Monoclinic K2TlGaSe6 from first principles

K2TlGaSe6 was built from KTlSe3 (Cmc21; itself a constructed crystal) by replacing 50% of the Tl by Ga in an ordered pattern.

Structure relaxed by r2SCAN in our DFT code. Also run on that structure: G0W0@HSE06 (VASP). Relaxed separately: PBEsol (our DFT code).

Computing times, on virtual CPUs of a shared AMD EPYC server
Method | k-points | One run
r2SCAN (our DFT code) | 5×5×4 | 2.2 min on 1 CPU
r2SCAN (VASP) | 5×5×4 | not given
PBEsol (our DFT code) | 5×5×4 | 70 s on 1 CPU
TPSS (VASP) | 5×5×4 | not given
OFR2 (VASP) | 5×5×4 | not given
B1WC (VASP) | 3×3×3 | not given
HSE06 (VASP) | 3×3×3 | not given
G0W0@HSE06 (VASP) | 2×2×2 | not given
evGW@r2SCAN (VASP) | 2×2×2 | not given
One run is the wall time to compute the 10-atom cell from scratch, at fixed geometry with those k-points, plus any analysis of its bands, orbitals and charges, which differs between methods. Semilocal runs correct the energies, forces and stresses of B1WC (VASP) and HSE06 (VASP) for a coarse k-mesh, and a single run's time leaves them out.

An atom moved by 1.0 Å as the cell relaxed, so its bonds may not be those that it was built with. The G0W0@HSE06 k-mesh misses a band edge, which was reached by a step of 0.20 eV along the r2SCAN bands. Spin-orbit coupling is left out of the properties listed below, though the crystal holds Tl.

The crystal is monoclinic (Cm). Its primitive cell in extended XYZ format, in Å:
10
Lattice="3.7877 -5.1654 0.2679 3.7877 5.1654 -0.2679 0 -0.3621 7.5825" pbc="T T T"
K 3.788 -4.046 4.149
K 3.788 3.91 -0.088
Se 3.788 -3.077 0.525
Se 3.788 2.783 4.113
Se 1.958 0.897 6.584
Se 5.654 -1.496 3.197
Se 5.617 0.897 6.584
Se 1.922 -1.496 3.197
Ga 3.788 -0.201 4.8
Tl 3.788 0.194 1.135

At 0 K, r2SCAN finds no imaginary vibration at the zone centre.

Property | Method and value
Band gap (eV) | r2SCAN gives 0.40, G0W0@HSE06 gives 0.85, PBEsol gives 0.19
Formation energy (eV/atom) | r2SCAN gives −0.562, PBEsol gives −0.472
Volume per atom (Å³) | r2SCAN gives 29.60, PBEsol gives 28.02
Bulk modulus (GPa) | PBEsol gives 20
Harmonic-mean hole mass (m_e) | r2SCAN gives 0.41
Shear modulus (GPa) | PBEsol gives 10

In r2SCAN the gap is nearly direct; the valence edge is mainly Se p; the conduction edge is mainly Se p. evGW@r2SCAN tends to overestimate gaps. The self-consistent evGW@r2SCAN in the program VASP gives a band gap of 0.83 eV.